Relaxed structures: R-3m PtCoO2(0001) on Pnma BeAl2O4(010)

12 cells of PtCoO2(0001) on 2 of BeAl2O4(010), with [2-1-10] along [001]; the film is strained by +4.5% and −3.9% in the plane and +0.2% along its normal. The learned potential PET-MAD placed the film on the substrate, for up to three pairs of terminations. DFT then relaxed up to 6 Å on each side of the interface, with the rest of the substrate held and the rest of the film rigid, and the same atoms of each slab alone.

The interface (48 Al, 24 Be, 24 Co, 144 O and 24 Pt atoms), relaxed in r2SCAN+rVV10:
264
Lattice="8.8292 0 0 0 9.3773 0 0 0 43.2" pbc="T T F"
O 3.257 8.018 7.558
O 7.672 8.018 7.558
O 0.931 1.437 7.744
O 5.346 1.437 7.744
Al 4.34 9.311 7.792
Al 8.755 9.311 7.792
Be 1.858 0.814 8.924
Be 6.273 0.814 8.924
O 3.102 5.615 8.91
O 7.517 5.615 8.91
O 3.402 0.886 9.05
O 7.817 0.886 9.05
O 0.894 4.022 8.968
O 5.309 4.022 8.968
Al 2.436 7.301 8.995
Al 6.85 7.301 8.995
O 1.136 8.678 9.012
O 5.55 8.678 9.012
Al 0.092 2.456 9.147
Al 4.506 2.456 9.147
Be 0.144 5.353 9.132
Be 4.559 5.353 9.132
O 1.042 6.223 10.142
O 5.456 6.223 10.142
Al 2.172 4.665 10.172
Al 6.587 4.665 10.172
O 1.134 1.477 10.31
O 5.549 1.477 10.31
O 3.304 3.137 10.411
O 7.719 3.137 10.411
Al 0.002 9.361 10.406
Al 4.416 9.361 10.406
O 3.301 7.865 10.487
O 7.716 7.865 10.487
O 3.275 0.636 11.738
O 7.689 0.636 11.738
Al 2.188 2.153 11.729
Al 6.603 2.153 11.729
O 1.258 3.849 11.682
Be 4.104 3.845 11.695
O 5.673 3.849 11.682
Be 8.518 3.845 11.695
O 3.343 5.314 11.672
O 7.758 5.314 11.672
Al 0.031 6.799 11.687
Al 4.445 6.799 11.687
O 0.952 8.513 11.731
Be 2.506 8.518 11.748
O 5.367 8.513 11.731
Be 6.921 8.518 11.748
O 3.34 3.157 12.988
O 7.755 3.157 12.988
O 3.282 7.845 12.988
O 7.697 7.845 12.988
Al 0 0 13.071
Al 4.415 0 13.071
Al 2.207 4.689 13.071
Al 6.622 4.689 13.071
O 1.133 1.532 13.155
O 5.547 1.532 13.155
O 1.075 6.221 13.155
O 5.489 6.221 13.155
O 3.474 0.847 14.436
O 7.889 0.847 14.436
Be 1.916 0.871 14.436
Be 6.331 0.871 14.436
Al 4.392 2.556 14.436
Al 8.807 2.556 14.436
O 1.067 4.059 14.436
O 5.481 4.059 14.436
O 3.148 5.536 14.436
O 7.562 5.536 14.436
Be 0.291 5.56 14.436
Be 4.706 5.56 14.436
Al 2.23 7.244 14.436
Al 6.644 7.244 14.436
O 1.141 8.748 14.436
O 5.555 8.748 14.436
O 1.133 1.532 15.718
O 5.547 1.532 15.718
O 1.075 6.221 15.718
O 5.489 6.221 15.718
Al 0 0 15.801
Al 4.415 0 15.801
Al 2.207 4.689 15.801
Al 6.622 4.689 15.801
O 3.34 3.157 15.885
O 7.755 3.157 15.885
O 3.282 7.845 15.885
O 7.697 7.845 15.885
O 3.274 0.629 17.166
O 7.688 0.629 17.166
Al 2.185 2.133 17.166
Al 6.6 2.133 17.166
O 1.267 3.841 17.166
Be 4.123 3.818 17.166
O 5.681 3.841 17.166
Be 8.538 3.818 17.166
O 3.348 5.318 17.166
O 7.763 5.318 17.166
Al 0.022 6.821 17.166
Al 4.437 6.821 17.166
O 0.941 8.53 17.166
Be 2.499 8.506 17.166
O 5.355 8.53 17.166
Be 6.913 8.506 17.166
O 3.34 3.157 18.448
O 7.755 3.157 18.448
O 3.282 7.845 18.448
O 7.697 7.845 18.448
Al 0 0 18.532
Al 4.415 0 18.532
Al 2.207 4.689 18.532
Al 6.622 4.689 18.532
O 1.133 1.532 18.615
O 5.547 1.532 18.615
O 1.075 6.221 18.615
O 5.489 6.221 18.615
Be 0.301 5.564 19.846
Be 1.896 0.837 19.922
O 3.459 0.844 19.932
Be 6.302 0.829 19.922
O 7.88 0.852 19.943
Al 4.398 2.529 19.876
Al 8.814 2.539 19.862
O 1.064 4.054 19.871
O 5.491 4.051 19.885
O 3.161 5.523 19.863
Be 4.712 5.546 19.855
O 7.577 5.562 19.874
Al 2.267 7.287 19.935
Al 6.635 7.271 19.893
O 1.126 8.761 19.947
O 5.568 8.758 19.92
O 1.09 6.216 21.11
O 5.521 6.204 21.117
O 5.5 1.548 21.201
O 1.095 1.575 21.194
Al 2.209 4.698 21.193
Al 6.633 4.734 21.223
O 3.356 3.184 21.315
O 7.782 3.232 21.299
O 3.358 7.79 21.307
Al 4.259 0.002 21.472
Al 0.011 0.052 21.451
O 7.67 7.874 21.468
Al 6.717 2.229 22.414
Al 4.455 6.858 22.439
Al 2.248 2.213 22.498
O 3.336 5.353 22.527
Al 0.151 6.86 22.506
Be 6.746 8.734 22.471
O 1.258 3.838 22.579
O 5.697 3.804 22.606
Be 4.142 3.881 22.596
Be 8.552 3.942 22.608
O 7.74 5.415 22.588
O 3.09 0.684 22.712
O 7.508 0.684 22.685
O 5.296 8.469 22.726
O 0.866 8.51 22.771
Be 2.13 9.073 23.506
O 3.261 3.222 23.801
O 7.785 3.26 23.818
Al 2.223 4.791 23.845
Al 6.579 4.803 23.943
O 1.08 6.112 23.868
O 5.248 6.056 23.906
Pt 1.379 1.221 25.446
Pt 2.776 8.245 25.533
Pt 7.253 1.031 25.828
Pt 4.209 1.069 25.821
Pt 5.702 3.306 25.835
Pt 2.966 3.425 25.819
Pt 8.442 3.401 25.778
Pt 4.557 5.855 25.807
Pt 5.677 8.235 25.83
Pt 0.058 8.323 25.824
Pt 1.248 5.919 25.86
Pt 7.371 6.094 25.854
O 4.284 1.097 27.849
O 7.238 1.095 27.842
O 8.703 3.445 27.794
O 2.819 3.452 27.811
O 1.351 5.798 27.845
O 4.291 5.79 27.82
O 5.753 8.146 27.835
O 8.73 8.151 27.85
O 1.352 1.101 27.876
O 5.77 3.453 27.918
O 7.234 5.784 27.926
O 2.823 8.137 27.888
Co 2.804 0.357 28.823
Co 5.761 0.357 28.809
Co 8.734 0.369 28.818
Co 1.349 2.695 28.796
Co 4.288 2.707 28.821
Co 7.242 2.704 28.814
Co 2.821 5.047 28.8
Co 8.709 5.044 28.82
Co 5.763 5.052 28.839
Co 1.372 7.397 28.826
Co 4.272 7.396 28.813
Co 7.239 7.399 28.825
O 2.81 1.973 29.78
O 5.763 1.954 29.786
O 8.72 1.965 29.78
O 1.359 4.307 29.773
O 4.278 4.305 29.784
O 7.242 4.294 29.794
O 2.826 6.638 29.786
O 8.705 6.647 29.788
O 5.768 6.66 29.787
O 1.353 8.995 29.794
O 4.3 8.993 29.786
O 7.231 9.003 29.782
Pt 2.824 1.953 31.789
Pt 5.767 1.953 31.789
Pt 8.71 1.953 31.789
Pt 1.353 4.297 31.789
Pt 4.296 4.297 31.789
Pt 7.239 4.297 31.789
Pt 2.824 6.641 31.789
Pt 5.767 6.641 31.789
Pt 8.71 6.641 31.789
Pt 1.353 8.986 31.789
Pt 4.296 8.986 31.789
Pt 7.239 8.986 31.789
O 2.828 1.945 33.76
O 5.771 1.945 33.76
O 8.714 1.945 33.76
O 1.357 4.289 33.76
O 4.3 4.289 33.76
O 7.243 4.289 33.76
O 2.828 6.633 33.76
O 5.771 6.633 33.76
O 8.714 6.633 33.76
O 1.357 8.977 33.76
O 4.3 8.977 33.76
O 7.243 8.977 33.76
Co 1.356 1.205 34.76
Co 4.299 1.205 34.76
Co 7.242 1.205 34.76
Co 2.827 3.549 34.76
Co 5.77 3.549 34.76
Co 8.713 3.549 34.76
Co 1.356 5.893 34.76
Co 4.299 5.893 34.76
Co 7.242 5.893 34.76
Co 2.827 8.238 34.76
Co 5.77 8.238 34.76
Co 8.713 8.238 34.76
O 2.827 0.449 35.632
O 5.77 0.449 35.632
O 8.713 0.449 35.632
O 1.355 2.793 35.632
O 4.298 2.793 35.632
O 7.242 2.793 35.632
O 2.827 5.138 35.632
O 5.77 5.138 35.632
O 8.713 5.138 35.632
O 1.355 7.482 35.632
O 4.298 7.482 35.632
O 7.242 7.482 35.632

The strained slab of R-3m PtCoO2(0001) alone (24 Co, 48 O and 24 Pt atoms), relaxed in r2SCAN+rVV10:
96
Lattice="8.8292 0 0 0 9.3773 0 0 0 23.04" pbc="T T F"
Pt 1.371 1.147 6.632
Pt 4.314 1.147 6.632
Pt 7.257 1.147 6.632
Pt 2.842 3.491 6.632
Pt 5.786 3.491 6.632
Pt 8.729 3.491 6.632
Pt 1.371 5.835 6.632
Pt 4.314 5.835 6.632
Pt 7.257 5.835 6.632
Pt 2.842 8.18 6.632
Pt 5.786 8.18 6.632
Pt 8.729 8.18 6.632
O 1.371 1.102 8.657
O 4.314 1.102 8.657
O 7.257 1.102 8.657
O 2.842 3.447 8.657
O 5.785 3.447 8.657
O 8.728 3.447 8.657
O 1.371 5.791 8.657
O 4.314 5.791 8.657
O 7.257 5.791 8.657
O 2.842 8.136 8.657
O 5.785 8.136 8.657
O 8.729 8.136 8.657
Co 2.842 0.359 9.623
Co 5.785 0.359 9.623
Co 8.728 0.359 9.623
Co 1.371 2.704 9.623
Co 4.314 2.704 9.623
Co 7.257 2.704 9.623
Co 2.842 5.048 9.623
Co 5.785 5.048 9.623
Co 8.728 5.048 9.623
Co 1.371 7.392 9.623
Co 4.314 7.392 9.623
Co 7.257 7.392 9.623
O 2.842 1.96 10.593
O 5.785 1.96 10.593
O 8.728 1.96 10.593
O 1.371 4.305 10.593
O 4.314 4.305 10.593
O 7.257 4.305 10.593
O 2.842 6.649 10.593
O 5.785 6.649 10.593
O 8.728 6.649 10.593
O 1.371 8.993 10.593
O 4.314 8.993 10.593
O 7.257 8.993 10.593
Pt 2.844 1.952 12.597
Pt 5.787 1.952 12.597
Pt 8.73 1.952 12.597
Pt 1.373 4.297 12.597
Pt 4.316 4.297 12.597
Pt 7.259 4.297 12.597
Pt 2.844 6.641 12.597
Pt 5.787 6.641 12.597
Pt 8.73 6.641 12.597
Pt 1.373 8.985 12.597
Pt 4.316 8.985 12.597
Pt 7.259 8.985 12.597
O 2.848 1.944 14.568
O 5.791 1.944 14.568
O 8.734 1.944 14.568
O 1.377 4.289 14.568
O 4.32 4.289 14.568
O 7.263 4.289 14.568
O 2.848 6.633 14.568
O 5.791 6.633 14.568
O 8.734 6.633 14.568
O 1.377 8.977 14.568
O 4.32 8.977 14.568
O 7.263 8.977 14.568
Co 1.376 1.204 15.568
Co 4.319 1.204 15.568
Co 7.262 1.204 15.568
Co 2.847 3.549 15.568
Co 5.79 3.549 15.568
Co 8.733 3.549 15.568
Co 1.376 5.893 15.568
Co 4.319 5.893 15.568
Co 7.262 5.893 15.568
Co 2.847 8.237 15.568
Co 5.79 8.237 15.568
Co 8.733 8.237 15.568
O 2.847 0.449 16.441
O 5.79 0.449 16.441
O 8.733 0.449 16.441
O 1.375 2.793 16.441
O 4.318 2.793 16.441
O 7.261 2.793 16.441
O 2.847 5.137 16.441
O 5.79 5.137 16.441
O 8.733 5.137 16.441
O 1.375 7.482 16.441
O 4.318 7.482 16.441
O 7.261 7.482 16.441

The interface (48 Al, 24 Be, 24 Co, 144 O and 24 Pt atoms), relaxed in r2SCAN+rVV10:
264
Lattice="8.8292 0 0 0 9.3773 0 0 0 43.2" pbc="T T F"
O 3.257 8.018 7.472
O 7.672 8.018 7.472
O 0.931 1.437 7.658
O 5.346 1.437 7.658
Al 4.34 9.311 7.706
Al 8.755 9.311 7.706
Be 1.858 0.814 8.838
Be 6.273 0.814 8.838
O 3.102 5.615 8.824
O 7.517 5.615 8.824
O 0.894 4.022 8.882
O 5.309 4.022 8.882
Al 2.436 7.301 8.909
Al 6.85 7.301 8.909
O 1.136 8.678 8.926
O 5.55 8.678 8.926
O 3.402 0.886 8.964
O 7.817 0.886 8.964
Be 0.144 5.353 9.046
Be 4.559 5.353 9.046
Al 0.092 2.456 9.061
Al 4.506 2.456 9.061
Al 2.172 4.665 10.086
Al 6.587 4.665 10.086
O 1.042 6.223 10.056
O 5.456 6.223 10.056
O 1.134 1.477 10.224
O 5.549 1.477 10.224
O 3.304 3.137 10.325
O 7.719 3.137 10.325
Al 0.002 9.361 10.32
Al 4.416 9.361 10.32
O 3.301 7.865 10.401
O 7.716 7.865 10.401
Al 2.188 2.153 11.643
Al 6.603 2.153 11.643
O 1.258 3.849 11.596
Be 4.104 3.845 11.609
O 5.673 3.849 11.596
Be 8.518 3.845 11.609
O 3.343 5.314 11.587
O 7.758 5.314 11.587
Al 0.031 6.799 11.601
Al 4.445 6.799 11.601
O 0.952 8.513 11.645
O 5.367 8.513 11.645
O 3.275 0.636 11.652
O 7.689 0.636 11.652
Be 2.506 8.518 11.662
Be 6.921 8.518 11.662
O 3.34 3.157 12.902
O 7.755 3.157 12.902
O 3.282 7.845 12.902
O 7.697 7.845 12.902
Al 0 0 12.985
Al 4.415 0 12.985
Al 2.207 4.689 12.985
Al 6.622 4.689 12.985
O 1.133 1.532 13.069
O 5.547 1.532 13.069
O 1.075 6.221 13.069
O 5.489 6.221 13.069
O 3.474 0.847 14.35
O 7.889 0.847 14.35
Be 1.916 0.871 14.35
Be 6.331 0.871 14.35
Al 4.392 2.556 14.35
Al 8.807 2.556 14.35
O 1.067 4.059 14.35
O 5.481 4.059 14.35
O 3.148 5.536 14.35
O 7.562 5.536 14.35
Be 0.291 5.56 14.35
Be 4.706 5.56 14.35
Al 2.23 7.244 14.35
Al 6.644 7.244 14.35
O 1.141 8.748 14.35
O 5.555 8.748 14.35
O 1.133 1.532 15.632
O 5.547 1.532 15.632
O 1.075 6.221 15.632
O 5.489 6.221 15.632
Al 0 0 15.715
Al 4.415 0 15.715
Al 2.207 4.689 15.715
Al 6.622 4.689 15.715
O 3.34 3.157 15.799
O 7.755 3.157 15.799
O 3.282 7.845 15.799
O 7.697 7.845 15.799
O 3.274 0.629 17.081
O 7.688 0.629 17.081
Al 2.185 2.133 17.081
Al 6.6 2.133 17.081
O 1.267 3.841 17.081
Be 4.123 3.818 17.081
O 5.681 3.841 17.081
Be 8.538 3.818 17.081
O 3.348 5.318 17.081
O 7.763 5.318 17.081
Al 0.022 6.821 17.081
Al 4.437 6.821 17.081
O 0.941 8.53 17.081
Be 2.499 8.506 17.081
O 5.355 8.53 17.081
Be 6.913 8.506 17.081
Al 0 0 18.446
Al 4.415 0 18.446
O 3.34 3.157 18.362
O 7.755 3.157 18.362
Al 2.207 4.689 18.446
Al 6.622 4.689 18.446
O 3.282 7.845 18.362
O 7.697 7.845 18.362
O 1.133 1.532 18.529
O 5.547 1.532 18.529
O 1.075 6.221 18.529
O 5.489 6.221 18.529
Be 1.896 0.847 19.822
O 3.464 0.842 19.839
Be 6.308 0.847 19.825
O 7.877 0.837 19.828
Al 4.396 2.549 19.794
Al 8.815 2.548 19.773
O 1.076 4.058 19.794
O 5.482 4.059 19.798
Be 0.296 5.537 19.764
Be 4.71 5.54 19.773
O 3.16 5.556 19.806
O 7.567 5.554 19.8
Al 2.23 7.265 19.82
Al 6.642 7.258 19.814
O 1.135 8.759 19.84
O 5.547 8.754 19.853
O 1.093 6.216 21.004
O 5.494 6.202 21.037
O 1.092 1.574 21.094
O 5.502 1.566 21.106
O 3.361 3.234 21.221
O 7.745 3.211 21.161
Al 2.217 4.733 21.17
Al 6.613 4.717 21.166
Al 8.785 0.051 21.332
Al 4.373 0.035 21.354
O 3.242 7.833 21.387
O 7.648 7.821 21.369
Al 2.3 2.228 22.354
Al 6.725 2.214 22.359
Al 0.153 6.822 22.413
Be 2.336 8.71 22.405
Be 6.755 8.695 22.394
O 7.496 0.642 22.51
O 3.092 0.663 22.538
O 1.225 3.824 22.495
Be 8.514 3.833 22.512
O 7.78 5.35 22.52
Al 4.589 6.794 22.483
O 5.645 3.821 22.567
Be 4.095 3.881 22.64
O 3.35 5.381 22.607
O 0.87 8.489 22.567
O 5.295 8.454 22.615
O 7.669 3.125 23.648
O 3.135 3.195 23.731
O 1.088 6.162 23.763
Al 2.079 4.729 23.904
Al 6.725 4.675 23.899
O 5.592 6.063 23.86
O 1.558 4.536 25.712
O 7.276 4.62 25.7
O 0.008 2.204 25.795
O 5.861 2.224 25.788
O 4.391 4.55 25.819
O 2.952 6.899 25.781
O 8.817 6.917 25.817
O 1.472 9.255 25.775
O 4.399 9.255 25.769
O 7.348 9.256 25.755
O 2.952 2.211 25.883
O 5.855 6.913 25.861
Co 1.453 1.458 26.689
Co 4.42 1.451 26.699
Co 7.352 1.465 26.681
Co 2.964 3.792 26.744
Co 5.852 3.805 26.719
Co 8.821 3.803 26.659
Co 1.473 6.165 26.7
Co 4.392 6.157 26.722
Co 7.343 6.177 26.707
Co 2.937 8.5 26.681
Co 5.871 8.525 26.659
Co 8.825 8.512 26.663
O 2.931 0.712 27.696
O 5.887 0.716 27.69
O 8.822 0.719 27.685
O 1.429 3.086 27.681
O 4.426 3.056 27.714
O 7.372 3.088 27.661
O 2.933 5.415 27.698
O 5.881 5.412 27.705
O 8.812 5.408 27.666
O 1.462 7.751 27.677
O 4.401 7.774 27.687
O 7.354 7.777 27.68
Pt 2.931 0.707 29.672
Pt 5.882 0.71 29.672
Pt 8.826 0.708 29.668
Pt 1.442 3.06 29.667
Pt 4.416 3.051 29.683
Pt 7.366 3.06 29.658
Pt 2.938 5.401 29.676
Pt 5.882 5.401 29.676
Pt 8.814 5.402 29.66
Pt 1.462 7.737 29.663
Pt 4.407 7.749 29.668
Pt 7.351 7.747 29.666
O 2.936 0.7 31.672
O 5.879 0.7 31.672
O 8.822 0.7 31.672
O 1.464 3.044 31.672
O 4.407 3.044 31.672
O 7.351 3.044 31.672
O 2.936 5.389 31.672
O 5.879 5.389 31.672
O 8.822 5.389 31.672
O 1.464 7.733 31.672
O 4.407 7.733 31.672
O 7.351 7.733 31.672
Co 2.937 2.304 32.633
Co 5.88 2.304 32.633
Co 8.823 2.304 32.633
Co 1.465 4.648 32.633
Co 4.408 4.648 32.633
Co 7.351 4.648 32.633
Co 2.937 6.993 32.633
Co 5.88 6.993 32.633
Co 8.823 6.993 32.633
Co 1.465 9.337 32.633
Co 4.408 9.337 32.633
Co 7.351 9.337 32.633
O 1.464 1.56 33.57
O 4.407 1.56 33.57
O 7.351 1.56 33.57
O 2.936 3.904 33.57
O 5.879 3.904 33.57
O 8.822 3.904 33.57
O 1.464 6.248 33.57
O 4.407 6.248 33.57
O 7.351 6.248 33.57
O 2.936 8.593 33.57
O 5.879 8.593 33.57
O 8.822 8.593 33.57
Pt 1.467 1.52 35.662
Pt 4.41 1.52 35.662
Pt 7.353 1.52 35.662
Pt 2.939 3.865 35.662
Pt 5.882 3.865 35.662
Pt 8.825 3.865 35.662
Pt 1.467 6.209 35.662
Pt 4.41 6.209 35.662
Pt 7.353 6.209 35.662
Pt 2.939 8.553 35.662
Pt 5.882 8.553 35.662
Pt 8.825 8.553 35.662

The strained slab of R-3m PtCoO2(0001) alone (24 Co, 48 O and 24 Pt atoms), relaxed in r2SCAN+rVV10:
96
Lattice="8.8292 0 0 0 9.3773 0 0 0 23.04" pbc="T T F"
O 2.933 2.25 6.583
O 5.876 2.25 6.583
O 8.819 2.25 6.583
O 1.462 4.595 6.582
O 4.404 4.595 6.583
O 7.348 4.595 6.583
O 2.933 6.939 6.583
O 5.876 6.939 6.583
O 8.819 6.939 6.582
O 1.462 9.283 6.582
O 4.405 9.283 6.583
O 7.348 9.283 6.583
Co 1.462 1.496 7.465
Co 4.405 1.496 7.465
Co 7.348 1.496 7.465
Co 2.933 3.84 7.465
Co 5.876 3.84 7.465
Co 8.819 3.84 7.465
Co 1.461 6.184 7.465
Co 4.405 6.184 7.465
Co 7.348 6.184 7.465
Co 2.933 8.529 7.465
Co 5.876 8.529 7.465
Co 8.819 8.529 7.465
O 2.933 0.756 8.467
O 5.876 0.756 8.467
O 8.819 0.756 8.467
O 1.461 3.1 8.467
O 4.404 3.101 8.467
O 7.348 3.101 8.467
O 2.933 5.445 8.467
O 5.876 5.445 8.467
O 8.819 5.445 8.467
O 1.461 7.789 8.467
O 4.404 7.789 8.467
O 7.348 7.789 8.467
Pt 2.933 0.741 10.447
Pt 5.876 0.741 10.447
Pt 8.819 0.741 10.447
Pt 1.461 3.086 10.447
Pt 4.404 3.086 10.447
Pt 7.347 3.086 10.447
Pt 2.933 5.43 10.447
Pt 5.876 5.43 10.447
Pt 8.819 5.43 10.447
Pt 1.461 7.774 10.447
Pt 4.404 7.774 10.447
Pt 7.347 7.774 10.447
O 2.933 0.736 12.451
O 5.876 0.736 12.451
O 8.819 0.736 12.451
O 1.461 3.08 12.451
O 4.404 3.08 12.451
O 7.347 3.08 12.451
O 2.933 5.425 12.451
O 5.876 5.425 12.451
O 8.819 5.425 12.451
O 1.461 7.769 12.451
O 4.404 7.769 12.451
O 7.347 7.769 12.451
Co 2.933 2.34 13.412
Co 5.876 2.34 13.412
Co 8.819 2.34 13.412
Co 1.462 4.684 13.412
Co 4.405 4.684 13.412
Co 7.348 4.684 13.412
Co 2.933 7.029 13.412
Co 5.876 7.029 13.412
Co 8.819 7.029 13.412
Co 1.462 9.373 13.412
Co 4.405 9.373 13.412
Co 7.348 9.373 13.412
O 1.461 1.596 14.349
O 4.404 1.596 14.349
O 7.347 1.596 14.349
O 2.933 3.94 14.349
O 5.875 3.94 14.349
O 8.819 3.94 14.349
O 1.461 6.284 14.349
O 4.404 6.284 14.349
O 7.347 6.284 14.349
O 2.933 8.629 14.349
O 5.875 8.629 14.349
O 8.819 8.629 14.349
Pt 1.464 1.556 16.441
Pt 4.407 1.556 16.441
Pt 7.35 1.556 16.441
Pt 2.935 3.901 16.441
Pt 5.878 3.901 16.441
Pt 8.821 3.901 16.441
Pt 1.464 6.245 16.441
Pt 4.407 6.245 16.441
Pt 7.35 6.245 16.441
Pt 2.935 8.589 16.441
Pt 5.878 8.589 16.441
Pt 8.821 8.589 16.441
